Relaxed structures: P63/mmc Mg(0001) on P-31c Ti3O(0001)

19 cells of Mg(0001) on 7 of Ti3O(0001), with [8-1-70] along [5-4-10]; the film is strained by −0.9% and −0.9% in the plane and +0.6% along its normal. The learned potential PET-MAD placed the film on the substrate, for up to three pairs of terminations. DFT then relaxed up to 6 Å on each side of the interface, with the rest of the substrate held and the rest of the film rigid, and the same atoms of each slab alone.

The interface (Mg95O42Ti126), relaxed in r2SCAN+rVV10:
263
Lattice="-2.5635 13.3202 0 -10.2539 -8.8802 0 0 0 40.32" pbc="T T F"
O -7.695 -4.441 7.37
O -10.26 -2.96 7.368
O -5.133 -2.96 7.368
O -10.259 -0.001 7.37
O -5.132 -0.001 7.37
O -0.005 -0.001 7.37
O -7.697 1.48 7.368
O -2.57 1.48 7.368
O -7.695 4.439 7.37
O -2.568 4.439 7.37
O -10.26 5.92 7.368
O -5.133 5.92 7.368
O -5.132 8.879 7.37
O -2.57 10.361 7.368
Ti -9.366 -7.464 8.317
Ti -6.912 -5.918 8.315
Ti -9.368 -4.374 8.316
Ti -6.802 -3.024 8.317
Ti -9.476 -1.478 8.315
Ti -4.348 -1.478 8.315
Ti -11.932 0.066 8.316
Ti -6.805 0.066 8.316
Ti -1.678 0.066 8.316
Ti -9.366 1.416 8.317
Ti -4.239 1.416 8.317
Ti -12.039 2.962 8.315
Ti -6.912 2.962 8.315
Ti -1.785 2.962 8.315
Ti -9.368 4.506 8.316
Ti -4.242 4.506 8.316
Ti -6.802 5.856 8.317
Ti -1.675 5.856 8.317
Ti -4.349 7.402 8.315
Ti -6.805 8.946 8.316
Ti -4.239 10.296 8.317
Ti -8.557 -5.904 10.578
Ti -5.992 -4.465 10.578
Ti -8.521 -2.959 10.58
Ti -11.121 -1.464 10.578
Ti -5.994 -1.464 10.578
Ti -8.556 -0.024 10.578
Ti -3.429 -0.024 10.578
Ti -11.085 1.481 10.58
Ti -5.958 1.481 10.58
Ti -0.831 1.481 10.58
Ti -8.557 2.976 10.578
Ti -3.431 2.976 10.578
Ti -11.119 4.416 10.578
Ti -5.992 4.416 10.578
Ti -0.865 4.416 10.578
Ti -8.522 5.921 10.58
Ti -3.394 5.921 10.58
Ti -5.994 7.416 10.578
Ti -3.429 8.856 10.578
Ti -5.958 10.361 10.58
Ti -3.431 11.856 10.578
O -10.254 -5.921 11.816
O -7.692 -4.441 11.809
O -7.69 -1.481 11.816
O -2.563 -1.481 11.816
O -10.255 -0.001 11.809
O -5.129 -0.001 11.809
O -0.002 -0.001 11.809
O -10.254 2.959 11.816
O -5.127 2.959 11.816
O -7.692 4.439 11.809
O -2.565 4.439 11.809
O -7.69 7.399 11.816
O -2.563 7.399 11.816
O -5.129 8.879 11.809
Ti -9.427 -7.398 13.069
Ti -6.82 -5.897 13.069
Ti -9.388 -4.465 13.069
Ti -6.864 -2.958 13.069
Ti -9.383 -1.457 13.069
Ti -4.257 -1.457 13.069
Ti -11.951 -0.025 13.069
Ti -6.824 -0.025 13.069
Ti -1.697 -0.025 13.069
Ti -9.427 1.482 13.069
Ti -4.3 1.482 13.069
Ti -11.947 2.983 13.069
Ti -6.82 2.983 13.069
Ti -1.693 2.983 13.069
Ti -9.388 4.415 13.069
Ti -4.261 4.415 13.069
Ti -6.864 5.923 13.069
Ti -1.737 5.922 13.069
Ti -4.256 7.423 13.069
Ti -6.824 8.855 13.069
Ti -4.3 10.363 13.069
Ti -8.529 -5.933 15.294
Ti -6.008 -4.407 15.286
Ti -8.566 -2.991 15.286
Ti -3.449 -2.974 15.286
Ti -11.069 -1.484 15.285
Ti -5.953 -1.464 15.287
Ti -8.543 0.019 15.295
Ti -3.421 0.036 15.286
Ti -11.124 1.443 15.288
Ti -0.856 1.449 15.285
Ti -5.982 1.465 15.284
Ti -8.503 2.949 15.278
Ti -3.371 2.972 15.284
Ti -11.123 4.446 15.284
Ti -5.989 4.477 15.278
Ti -0.865 4.478 15.284
Ti -8.571 5.885 15.276
Ti -3.431 5.92 15.295
Ti -5.969 7.411 15.284
Ti -3.449 8.906 15.284
Ti -3.389 11.829 15.285
O -7.696 -4.438 16.544
O -5.148 -2.929 16.538
O -10.258 -0.015 16.544
O -5.109 0.029 16.541
O -7.671 1.49 16.535
O -2.53 1.491 16.534
O -12.811 4.413 16.539
O -7.69 4.436 16.523
O -2.54 4.45 16.541
O -10.252 5.891 16.531
O -5.142 5.937 16.529
O -5.16 8.895 16.539
O -2.581 10.335 16.535
O -10.25 -2.961 16.551
Ti -9.355 -7.5 17.808
Ti -6.876 -5.938 17.773
Ti -9.373 -4.423 17.814
Ti -6.846 -2.943 17.799
Ti -9.427 -1.48 17.812
Ti -4.294 -1.436 17.794
Ti -1.679 0.011 17.789
Ti -6.775 0.086 17.815
Ti -9.376 1.432 17.78
Ti -4.196 1.496 17.787
Ti -12.017 2.896 17.797
Ti -6.825 2.986 17.781
Ti -1.675 2.959 17.797
Ti -9.386 4.398 17.772
Ti -4.236 4.495 17.768
Ti -6.859 5.914 17.766
Ti -1.688 5.895 17.818
Ti -4.378 7.424 17.806
Ti -1.732 8.862 17.792
Ti -6.875 8.958 17.795
Ti -4.298 10.344 17.79
Ti -5.916 4.59 19.924
Ti -8.659 5.801 19.927
Ti -8.628 -6.025 19.988
Ti -6.134 -4.492 19.987
Ti -11.107 -4.402 20.017
Ti -8.571 -2.985 20.017
Ti -3.493 -2.901 20.009
Ti -11.087 -1.45 20.011
Ti -5.956 -1.47 19.999
Ti -8.424 -0.053 19.996
Ti -3.352 0.055 20.013
Ti -11.04 1.392 19.986
Ti -0.826 1.436 20.01
Ti -5.803 1.579 19.982
Ti -8.403 2.829 19.955
Ti -3.344 3.11 19.98
Ti -11.083 4.243 19.988
Ti -3.445 6.091 19.992
Ti -6.176 7.483 19.968
Ti -3.48 8.934 19.995
Ti -3.453 11.803 20.017
Mg -7.984 -4.842 22.571
Mg -4.909 -3.979 22.566
Mg -10.346 -2.885 22.574
Mg -7.407 -1.917 22.566
Mg -4.415 -1.045 22.567
Mg -1.493 -0.053 22.579
Mg -9.81 0.214 22.558
Mg -6.903 1.021 22.566
Mg -3.83 1.873 22.56
Mg -12.059 2.389 22.556
Mg -0.789 2.958 22.577
Mg -9.207 3.373 22.597
Mg -6.107 3.959 22.635
Mg -3.024 4.889 22.577
Mg -11.345 5.511 22.561
Mg -8.182 6.413 22.613
Mg -5.147 7.079 22.581
Mg -2.34 8.067 22.564
Mg -4.594 10.223 22.57
Mg -9.161 -1.532 25.149
Mg -8.512 1.522 25.149
Mg -1.87 6.384 25.149
Mg -9.816 -4.584 25.154
Mg -6.83 -3.624 25.156
Mg -3.863 -2.687 25.175
Mg -6.184 -0.606 25.159
Mg -3.207 0.314 25.175
Mg -11.476 0.579 25.153
Mg -0.249 1.268 25.169
Mg -5.51 2.391 25.177
Mg -2.53 3.324 25.167
Mg -10.813 3.632 25.172
Mg -7.809 4.548 25.173
Mg -4.821 5.432 25.166
Mg -10.077 6.665 25.154
Mg -7.081 7.601 25.178
Mg -4.142 8.511 25.163
Mg -3.495 11.562 25.175
Mg -8.07 -4.965 27.755
Mg -5.102 -4.03 27.755
Mg -10.364 -2.862 27.755
Mg -7.396 -1.927 27.755
Mg -4.428 -0.992 27.755
Mg -1.459 -0.057 27.755
Mg -9.689 0.176 27.755
Mg -6.721 1.111 27.755
Mg -3.753 2.046 27.755
Mg -11.983 2.279 27.755
Mg -0.785 2.981 27.755
Mg -9.015 3.214 27.755
Mg -6.047 4.149 27.755
Mg -3.078 5.084 27.755
Mg -11.308 5.317 27.755
Mg -8.34 6.252 27.755
Mg -5.372 7.187 27.755
Mg -2.404 8.122 27.755
Mg -4.697 10.225 27.755
Mg -9.824 -4.578 30.363
Mg -6.856 -3.643 30.363
Mg -3.888 -2.708 30.363
Mg -9.15 -1.54 30.363
Mg -6.181 -0.605 30.363
Mg -3.213 0.33 30.363
Mg -11.443 0.563 30.363
Mg -0.245 1.264 30.363
Mg -8.475 1.498 30.363
Mg -5.507 2.433 30.363
Mg -2.539 3.368 30.363
Mg -10.769 3.601 30.363
Mg -7.8 4.536 30.363
Mg -4.832 5.471 30.363
Mg -1.864 6.406 30.363
Mg -10.094 6.639 30.363
Mg -7.126 7.574 30.363
Mg -4.158 8.509 30.363
Mg -3.483 11.547 30.363
Mg -8.07 -4.966 32.992
Mg -5.102 -4.031 32.992
Mg -10.364 -2.862 32.992
Mg -7.396 -1.928 32.992
Mg -4.427 -0.993 32.992
Mg -1.459 -0.058 32.992
Mg -9.689 0.176 32.992
Mg -6.721 1.11 32.992
Mg -3.753 2.045 32.992
Mg -11.983 2.279 32.992
Mg -0.785 2.98 32.992
Mg -9.015 3.213 32.992
Mg -6.047 4.148 32.992
Mg -3.078 5.083 32.992
Mg -11.308 5.317 32.992
Mg -8.34 6.252 32.992
Mg -5.372 7.186 32.992
Mg -2.404 8.121 32.992
Mg -4.697 10.224 32.992

The strained slab of P63/mmc Mg(0001) alone (Mg95), relaxed in r2SCAN+rVV10:
95
Lattice="-2.5635 13.3202 0 -10.2539 -8.8802 0 0 0 24" pbc="T T F"
Mg -8.068 -4.96 6.767
Mg -5.099 -4.026 6.768
Mg -10.361 -2.856 6.766
Mg -7.395 -1.922 6.766
Mg -4.429 -0.988 6.775
Mg -1.457 -0.051 6.768
Mg -9.686 0.182 6.768
Mg -6.718 1.119 6.769
Mg -3.749 2.054 6.767
Mg -11.981 2.285 6.767
Mg -0.781 2.986 6.769
Mg -9.012 3.22 6.768
Mg -6.043 4.156 6.768
Mg -3.074 5.089 6.768
Mg -11.305 5.321 6.768
Mg -8.337 6.257 6.768
Mg -5.371 7.194 6.766
Mg -2.401 8.127 6.765
Mg -4.695 10.231 6.769
Mg -10.494 -7.608 9.397
Mg -9.819 -4.569 9.396
Mg -6.851 -3.635 9.395
Mg -3.883 -2.702 9.397
Mg -9.144 -1.532 9.395
Mg -6.177 -0.598 9.395
Mg -3.209 0.337 9.396
Mg -11.439 0.571 9.395
Mg -8.471 1.506 9.396
Mg -5.503 2.44 9.396
Mg -2.534 3.376 9.398
Mg -10.766 3.608 9.396
Mg -7.797 4.543 9.396
Mg -4.829 5.478 9.396
Mg -1.858 6.415 9.396
Mg -10.09 6.647 9.396
Mg -7.123 7.581 9.397
Mg -4.153 8.514 9.396
Mg -3.479 11.554 9.397
Mg -8.066 -4.96 11.998
Mg -5.097 -4.026 11.998
Mg -10.359 -2.857 11.998
Mg -7.391 -1.922 11.998
Mg -4.423 -0.988 11.998
Mg -1.454 -0.053 11.998
Mg -9.685 0.181 11.998
Mg -6.716 1.116 11.998
Mg -3.748 2.05 11.998
Mg -11.978 2.284 11.998
Mg -0.78 2.985 11.998
Mg -9.01 3.219 11.998
Mg -6.042 4.154 11.998
Mg -3.074 5.088 11.998
Mg -11.304 5.322 11.998
Mg -8.336 6.257 11.998
Mg -5.367 7.191 11.998
Mg -2.399 8.126 11.998
Mg -4.693 10.229 11.998
Mg -10.494 -7.611 14.606
Mg -9.819 -4.573 14.606
Mg -6.851 -3.639 14.606
Mg -3.883 -2.704 14.606
Mg -9.145 -1.535 14.606
Mg -6.177 -0.6 14.606
Mg -3.208 0.334 14.606
Mg -11.438 0.568 14.606
Mg -8.47 1.503 14.606
Mg -5.502 2.437 14.606
Mg -2.534 3.372 14.606
Mg -10.764 3.606 14.606
Mg -7.796 4.541 14.606
Mg -4.827 5.475 14.606
Mg -1.859 6.41 14.606
Mg -10.089 6.644 14.606
Mg -7.121 7.579 14.606
Mg -4.153 8.513 14.606
Mg -3.478 11.551 14.606
Mg -8.066 -4.961 17.235
Mg -5.097 -4.026 17.235
Mg -10.359 -2.858 17.235
Mg -7.391 -1.923 17.235
Mg -4.423 -0.988 17.235
Mg -1.455 -0.054 17.235
Mg -9.685 0.18 17.235
Mg -6.716 1.115 17.235
Mg -3.748 2.05 17.235
Mg -11.978 2.283 17.235
Mg -0.78 2.984 17.235
Mg -9.01 3.218 17.235
Mg -6.042 4.153 17.235
Mg -3.074 5.088 17.235
Mg -11.304 5.321 17.235
Mg -8.335 6.256 17.235
Mg -5.367 7.191 17.235
Mg -2.399 8.126 17.235
Mg -4.693 10.229 17.235

The interface (Mg95O42Ti126), relaxed in r2SCAN+rVV10:
263
Lattice="-2.5635 13.3202 0 -10.2539 -8.8802 0 0 0 40.32" pbc="T T F"
O -7.695 -4.438 7.333
O -10.258 0.002 7.333
O -5.131 0.002 7.333
O -0.004 0.002 7.333
O -7.695 4.442 7.333
O -2.568 4.442 7.333
O -5.131 8.882 7.333
Ti -9.431 -7.454 8.341
Ti -6.874 -5.865 8.338
Ti -9.341 -4.44 8.335
Ti -6.867 -3.014 8.341
Ti -9.437 -1.425 8.338
Ti -4.31 -1.425 8.338
Ti -11.904 0 8.335
Ti -6.777 0 8.335
Ti -1.651 0 8.335
Ti -9.431 1.426 8.341
Ti -4.304 1.426 8.341
Ti -12.001 3.015 8.338
Ti -6.874 3.015 8.338
Ti -1.747 3.015 8.338
Ti -9.341 4.44 8.335
Ti -4.214 4.44 8.335
Ti -6.868 5.866 8.341
Ti -1.741 5.866 8.341
Ti -4.31 7.455 8.338
Ti -6.778 8.88 8.335
Ti -4.304 10.306 8.341
Ti -8.556 -5.903 10.545
Ti -5.996 -4.466 10.547
Ti -8.522 -2.963 10.546
Ti -11.12 -1.463 10.545
Ti -5.993 -1.463 10.545
Ti -8.559 -0.026 10.547
Ti -3.432 -0.026 10.547
Ti -11.086 1.477 10.546
Ti -5.959 1.477 10.546
Ti -0.832 1.477 10.546
Ti -8.556 2.977 10.545
Ti -3.429 2.977 10.545
Ti -11.123 4.414 10.547
Ti -5.996 4.414 10.547
Ti -0.869 4.414 10.547
Ti -8.522 5.917 10.546
Ti -3.395 5.917 10.546
Ti -5.993 7.417 10.545
Ti -3.432 8.854 10.547
Ti -5.959 10.357 10.546
Ti -3.429 11.857 10.545
O -10.253 -5.922 11.786
O -7.693 -4.441 11.777
O -7.69 -1.482 11.786
O -2.563 -1.482 11.786
O -10.257 -0.001 11.777
O -5.13 -0.001 11.777
O -0.003 -0.001 11.777
O -10.253 2.958 11.786
O -5.127 2.958 11.786
O -7.693 4.439 11.777
O -2.566 4.439 11.777
O -7.69 7.398 11.786
O -2.563 7.399 11.786
O -5.13 8.879 11.777
Ti -9.427 -7.398 13.038
Ti -6.82 -5.897 13.038
Ti -9.388 -4.465 13.038
Ti -6.864 -2.958 13.038
Ti -9.383 -1.457 13.038
Ti -4.257 -1.457 13.038
Ti -11.951 -0.025 13.038
Ti -6.824 -0.025 13.038
Ti -1.697 -0.025 13.038
Ti -9.427 1.482 13.038
Ti -4.3 1.482 13.038
Ti -11.947 2.983 13.038
Ti -6.82 2.983 13.038
Ti -1.693 2.983 13.038
Ti -9.388 4.415 13.038
Ti -4.261 4.415 13.038
Ti -6.864 5.923 13.038
Ti -1.737 5.922 13.038
Ti -4.256 7.423 13.038
Ti -6.824 8.855 13.038
Ti -4.3 10.363 13.038
Ti -8.517 -5.923 15.256
Ti -5.993 -4.415 15.256
Ti -8.561 -2.983 15.256
Ti -11.081 -1.482 15.256
Ti -5.954 -1.482 15.256
Ti -8.557 0.025 15.256
Ti -3.43 0.025 15.256
Ti -11.124 1.457 15.256
Ti -5.997 1.457 15.256
Ti -0.871 1.457 15.256
Ti -8.517 2.958 15.256
Ti -3.39 2.958 15.256
Ti -11.12 4.465 15.256
Ti -5.993 4.465 15.256
Ti -0.866 4.465 15.256
Ti -8.561 5.897 15.256
Ti -3.434 5.897 15.256
Ti -5.954 7.398 15.256
Ti -3.43 8.905 15.256
Ti -5.997 10.337 15.256
Ti -3.39 11.838 15.256
O -7.691 -4.44 16.506
O -10.251 -2.971 16.504
O -5.138 -2.954 16.501
O -10.257 0.007 16.506
O -5.145 0.007 16.51
O -7.692 1.497 16.506
O -2.573 1.47 16.506
O -2.556 4.422 16.509
O -7.676 4.454 16.508
O -10.246 5.925 16.501
O -5.109 5.917 16.505
O -5.12 8.881 16.506
O -2.564 10.361 16.517
O -2.569 13.313 16.508
Ti -9.386 -7.426 17.739
Ti -9.425 -1.48 17.739
Ti -6.827 8.907 17.736
Ti -6.857 -5.915 17.761
Ti -9.379 -4.426 17.769
Ti -6.835 -2.982 17.765
Ti -4.345 -1.467 17.765
Ti -11.936 0.03 17.781
Ti -1.714 -0.002 17.761
Ti -6.848 0.068 17.778
Ti -9.399 1.486 17.753
Ti -4.275 1.451 17.77
Ti -1.749 2.916 17.775
Ti -12.007 2.967 17.785
Ti -6.857 2.985 17.767
Ti -9.351 4.497 17.765
Ti -4.237 4.452 17.766
Ti -6.772 5.906 17.771
Ti -1.678 5.851 17.77
Ti -4.269 7.403 17.757
Ti -4.261 10.323 17.782
Ti -8.532 -5.986 19.927
Ti -5.953 -4.408 19.925
Ti -8.605 -2.939 19.94
Ti -3.462 -2.867 19.914
Ti -11.164 -1.551 19.92
Ti -8.643 -0.035 19.933
Ti -0.771 1.409 19.942
Ti -8.548 2.966 19.944
Ti -11.002 4.426 19.916
Ti -3.397 5.938 19.945
Ti -5.963 7.522 19.932
Ti -6.127 -1.422 19.96
Ti -3.429 -0.018 19.954
Ti -11.086 1.524 19.986
Ti -6.002 1.556 19.994
Ti -3.451 2.905 19.992
Ti -0.836 4.287 19.971
Ti -5.894 4.449 19.987
Ti -8.406 6.009 19.957
Ti -3.381 8.86 19.991
Ti -3.467 11.832 20
O -2.609 -1.465 21.03
O -10.213 2.981 21.005
O -2.561 7.373 21.008
O -10.197 -6.027 21.142
O -7.797 -1.455 21.127
O -7.622 7.497 21.129
O -5.12 2.978 21.266
Mg -7.37 0.248 22.541
Mg -1.569 2.439 22.549
Mg -3.94 4.348 22.549
Mg -6.345 6.339 22.546
Mg -4.497 1.342 22.557
Mg -6.85 3.328 22.552
Mg -8.927 -5.589 22.721
Mg -5.91 -4.863 22.741
Mg -11.17 -3.372 22.681
Mg -8.046 -2.675 22.744
Mg -4.983 -1.808 22.67
Mg -10.455 -0.478 22.664
Mg -12.202 4.55 22.672
Mg -9.338 5.379 22.694
Mg -5.395 9.409 22.665
Mg -2.521 10.406 22.696
Mg -2.16 -0.618 22.751
Mg -9.711 2.313 22.775
Mg -3.378 7.346 22.786
Mg -10.637 -5.27 25.214
Mg -4.666 -3.461 25.234
Mg -9.93 -2.258 25.233
Mg -6.925 -1.34 25.221
Mg -3.988 -0.382 25.225
Mg -6.294 1.701 25.176
Mg -3.336 2.64 25.18
Mg -11.556 2.862 25.218
Mg -8.579 3.781 25.229
Mg -5.621 4.725 25.177
Mg -2.678 5.664 25.225
Mg -10.914 5.908 25.233
Mg -7.939 6.792 25.219
Mg -1.996 8.701 25.218
Mg -4.276 10.82 25.212
Mg -7.642 -4.383 25.286
Mg -1.024 0.589 25.25
Mg -9.23 0.724 25.258
Mg -5.005 7.755 25.257
Mg -8.861 -5.703 27.811
Mg -5.892 -4.768 27.811
Mg -11.154 -3.599 27.811
Mg -8.186 -2.665 27.811
Mg -5.218 -1.73 27.811
Mg -2.25 -0.795 27.811
Mg -10.48 -0.562 27.811
Mg -7.511 0.373 27.811
Mg -4.543 1.308 27.811
Mg -1.575 2.243 27.811
Mg -9.805 2.476 27.811
Mg -6.837 3.411 27.811
Mg -3.869 4.346 27.811
Mg -12.099 4.58 27.811
Mg -9.13 5.514 27.811
Mg -6.162 6.449 27.811
Mg -3.194 7.384 27.811
Mg -5.488 9.487 27.811
Mg -2.519 10.422 27.811
Mg -10.614 -5.316 30.419
Mg -7.646 -4.381 30.419
Mg -4.678 -3.446 30.419
Mg -9.94 -2.278 30.419
Mg -6.972 -1.343 30.419
Mg -4.003 -0.408 30.419
Mg -1.035 0.527 30.419
Mg -9.265 0.76 30.419
Mg -6.297 1.695 30.419
Mg -3.329 2.63 30.419
Mg -11.559 2.864 30.419
Mg -8.591 3.798 30.419
Mg -5.622 4.733 30.419
Mg -2.654 5.668 30.419
Mg -10.884 5.901 30.419
Mg -7.916 6.836 30.419
Mg -4.948 7.771 30.419
Mg -1.98 8.706 30.419
Mg -4.273 10.809 30.419
Mg -8.861 -5.703 33.048
Mg -5.892 -4.769 33.048
Mg -11.154 -3.6 33.048
Mg -8.186 -2.665 33.048
Mg -5.218 -1.731 33.048
Mg -2.249 -0.796 33.048
Mg -10.48 -0.562 33.048
Mg -7.511 0.373 33.048
Mg -4.543 1.307 33.048
Mg -1.575 2.242 33.048
Mg -9.805 2.476 33.048
Mg -6.837 3.411 33.048
Mg -3.869 4.345 33.048
Mg -12.099 4.579 33.048
Mg -9.13 5.514 33.048
Mg -6.162 6.449 33.048
Mg -3.194 7.383 33.048
Mg -5.488 9.486 33.048
Mg -2.519 10.421 33.048

The interface (Mg95O42Ti126), relaxed in r2SCAN+rVV10:
263
Lattice="-2.5635 13.3202 0 -10.2539 -8.8802 0 0 0 38.4" pbc="T T F"
Ti -9.396 -1.485 6.848
Ti -4.27 -1.485 6.848
Ti -11.96 2.955 6.848
Ti -6.833 2.955 6.848
Ti -1.706 2.955 6.848
Ti -9.396 7.395 6.848
Ti -4.27 7.395 6.848
Ti -9.409 -7.401 6.854
Ti -9.409 -4.45 6.851
Ti -6.846 -2.961 6.854
Ti -6.846 -0.01 6.851
Ti -1.719 -0.01 6.851
Ti -9.409 1.479 6.854
Ti -4.282 1.479 6.854
Ti -9.409 4.43 6.851
Ti -4.282 4.431 6.851
Ti -6.846 5.919 6.854
Ti -1.719 5.919 6.854
Ti -6.846 8.871 6.851
Ti -1.719 8.871 6.851
Ti -4.283 10.359 6.854
Ti -8.514 -5.923 9.037
Ti -5.999 -4.417 9.038
Ti -8.564 -2.993 9.039
Ti -11.077 -1.483 9.037
Ti -5.95 -1.483 9.037
Ti -8.562 0.023 9.038
Ti -3.435 0.023 9.038
Ti -11.128 1.448 9.039
Ti -6.001 1.448 9.039
Ti -0.874 1.448 9.039
Ti -8.514 2.957 9.037
Ti -3.387 2.958 9.037
Ti -11.126 4.463 9.038
Ti -5.999 4.463 9.038
Ti -0.872 4.463 9.038
Ti -8.564 5.888 9.039
Ti -3.437 5.888 9.039
Ti -5.95 7.397 9.037
Ti -3.435 8.903 9.038
Ti -6.001 10.328 9.039
Ti -3.387 11.838 9.037
O -7.692 -4.442 10.271
O -10.257 -2.962 10.271
O -5.13 -2.962 10.271
O -10.256 -0.002 10.271
O -5.129 -0.002 10.271
O -0.002 -0.002 10.271
O -7.693 1.478 10.271
O -2.566 1.478 10.271
O -7.692 4.438 10.271
O -2.565 4.438 10.271
O -10.257 5.918 10.271
O -5.13 5.918 10.271
O -5.129 8.879 10.271
O -2.566 10.358 10.271
Ti -9.384 -7.428 11.531
Ti -6.868 -5.921 11.531
Ti -9.386 -4.415 11.531
Ti -6.821 -2.988 11.531
Ti -9.431 -1.481 11.531
Ti -4.304 -1.481 11.531
Ti -11.95 0.025 11.531
Ti -6.823 0.025 11.531
Ti -1.696 0.025 11.531
Ti -9.384 1.452 11.531
Ti -4.257 1.452 11.531
Ti -11.995 2.959 11.531
Ti -6.868 2.959 11.531
Ti -1.741 2.959 11.531
Ti -9.386 4.465 11.531
Ti -4.259 4.465 11.531
Ti -6.821 5.892 11.531
Ti -1.694 5.892 11.531
Ti -4.304 7.399 11.531
Ti -6.823 8.905 11.531
Ti -4.257 10.332 11.531
Ti -8.561 -5.897 13.738
Ti -5.993 -4.465 13.738
Ti -8.517 -2.958 13.738
Ti -11.124 -1.457 13.738
Ti -5.998 -1.457 13.738
Ti -8.557 -0.025 13.738
Ti -3.43 -0.025 13.738
Ti -11.081 1.482 13.738
Ti -5.954 1.482 13.738
Ti -0.827 1.482 13.738
Ti -8.561 2.983 13.738
Ti -3.434 2.983 13.738
Ti -11.12 4.415 13.738
Ti -5.993 4.415 13.738
Ti -0.866 4.415 13.738
Ti -8.517 5.923 13.738
Ti -3.39 5.923 13.738
Ti -5.998 7.423 13.738
Ti -3.43 8.855 13.738
Ti -5.954 10.363 13.738
Ti -3.434 11.863 13.738
O -10.255 -5.92 14.991
O -7.691 -4.438 14.988
O -7.691 -1.48 14.988
O -2.563 -1.483 14.992
O -10.253 -0.001 14.988
O -5.129 -0.003 14.988
O 0 0 14.992
O -10.253 2.962 14.992
O -5.136 2.963 14.993
O -7.689 4.448 14.992
O -2.572 4.437 14.991
O -7.683 7.406 14.994
O -2.563 7.391 14.993
O -5.122 8.874 14.992
Ti -9.427 -7.395 16.25
Ti -6.811 -5.881 16.249
Ti -9.393 -4.462 16.244
Ti -6.864 -2.959 16.243
Ti -9.385 -1.458 16.24
Ti -4.257 -1.467 16.245
Ti -11.942 -0.043 16.248
Ti -6.823 -0.026 16.242
Ti -9.421 1.485 16.244
Ti -4.32 1.481 16.246
Ti -1.704 2.977 16.244
Ti -9.386 4.426 16.247
Ti -4.292 10.355 16.247
Ti -1.698 -0.029 16.25
Ti -11.944 2.982 16.25
Ti -6.838 2.998 16.258
Ti -4.274 4.413 16.254
Ti -6.859 5.932 16.254
Ti -1.745 5.899 16.257
Ti -4.253 7.412 16.252
Ti -6.802 8.86 16.261
Ti -8.473 -5.904 18.444
Ti -5.957 -4.369 18.45
Ti -8.547 -3.007 18.419
Ti -11.059 -1.539 18.446
Ti -5.936 -1.456 18.423
Ti -8.587 0.026 18.417
Ti -3.466 0.056 18.441
Ti -11.133 1.407 18.44
Ti -6.055 1.468 18.447
Ti -3.396 2.95 18.432
Ti -8.564 5.909 18.437
Ti -3.42 8.897 18.435
Ti -0.882 1.443 18.457
Ti -8.568 2.968 18.463
Ti -0.853 4.417 18.458
Ti -11.127 4.484 18.457
Ti -6.031 4.481 18.46
Ti -3.434 5.859 18.457
Ti -5.922 7.417 18.462
Ti -5.962 10.373 18.466
Ti -3.37 11.831 18.459
O 0 0.001 19.49
O -2.585 1.486 19.524
O -10.239 5.939 19.532
O -2.553 10.332 19.529
O -7.643 -4.411 19.594
O -10.26 -0.058 19.592
O -5.168 0.038 19.579
O -10.242 -3.015 19.674
O -5.09 -2.923 19.677
O -7.744 1.486 19.677
O -2.617 4.409 19.67
O -7.702 4.496 19.685
O -5.071 8.854 19.683
O -5.126 5.911 19.787
Mg -4.413 4.266 21.036
Mg -6.905 6.099 21.039
Mg -4.076 7.339 21.04
Mg -7.399 3.075 21.128
Mg -1.547 5.332 21.14
Mg -6.451 9.273 21.131
Mg -6.731 -5.121 21.271
Mg -8.915 -2.844 21.268
Mg -5.954 -1.923 21.283
Mg -11.299 -0.552 21.274
Mg -8.22 0.207 21.264
Mg -5.074 1.13 21.287
Mg -2.214 2.142 21.348
Mg -9.825 5.221 21.324
Mg -3.371 10.296 21.325
Mg -9.687 -5.912 21.381
Mg -2.904 -1.025 21.38
Mg -10.518 2.404 21.376
Mg -2.575 13.284 21.442
Mg -6.325 4.55 23.698
Mg -3.384 5.535 23.698
Mg -5.709 7.583 23.694
Mg -9.03 -7.592 23.832
Mg -8.391 -4.554 23.79
Mg -5.451 -3.649 23.777
Mg -10.677 -2.403 23.772
Mg -7.707 -1.515 23.82
Mg -4.742 -0.594 23.795
Mg -1.783 0.376 23.843
Mg -9.993 0.594 23.79
Mg -6.995 1.509 23.777
Mg -4.047 2.512 23.783
Mg -12.314 2.669 23.831
Mg -1.103 3.459 23.829
Mg -9.267 3.607 23.831
Mg -8.616 6.628 23.778
Mg -2.763 8.525 23.78
Mg -5.059 10.595 23.827
Mg -9.593 -5.877 26.37
Mg -6.624 -4.942 26.37
Mg -8.918 -2.839 26.37
Mg -5.95 -1.904 26.37
Mg -2.981 -0.969 26.37
Mg -11.212 -0.736 26.37
Mg -8.243 0.199 26.37
Mg -5.275 1.134 26.37
Mg -2.307 2.069 26.37
Mg -10.537 2.302 26.37
Mg -7.569 3.237 26.37
Mg -4.6 4.172 26.37
Mg -1.632 5.106 26.37
Mg -9.862 5.34 26.37
Mg -6.894 6.275 26.37
Mg -3.926 7.21 26.37
Mg -6.22 9.313 26.37
Mg -3.251 10.248 26.37
Mg -2.577 13.286 26.37
Mg -9.053 -7.593 28.978
Mg -8.378 -4.555 28.978
Mg -5.41 -3.62 28.978
Mg -10.672 -2.452 28.978
Mg -7.704 -1.517 28.978
Mg -4.735 -0.582 28.978
Mg -1.767 0.352 28.978
Mg -9.997 0.586 28.978
Mg -7.029 1.521 28.978
Mg -4.061 2.456 28.978
Mg -12.291 2.689 28.978
Mg -1.092 3.39 28.978
Mg -9.323 3.624 28.978
Mg -6.354 4.559 28.978
Mg -3.386 5.494 28.978
Mg -8.648 6.662 28.978
Mg -5.68 7.597 28.978
Mg -2.711 8.531 28.978
Mg -5.005 10.635 28.978
Mg -9.592 -5.878 31.607
Mg -6.624 -4.943 31.607
Mg -8.918 -2.839 31.607
Mg -5.95 -1.905 31.607
Mg -2.981 -0.97 31.607
Mg -11.212 -0.736 31.607
Mg -8.243 0.198 31.607
Mg -5.275 1.133 31.607
Mg -2.307 2.068 31.607
Mg -10.537 2.302 31.607
Mg -7.569 3.236 31.607
Mg -4.6 4.171 31.607
Mg -1.632 5.106 31.607
Mg -9.862 5.34 31.607
Mg -6.894 6.274 31.607
Mg -3.926 7.209 31.607
Mg -6.219 9.312 31.607
Mg -3.251 10.247 31.607
Mg -2.577 13.285 31.607
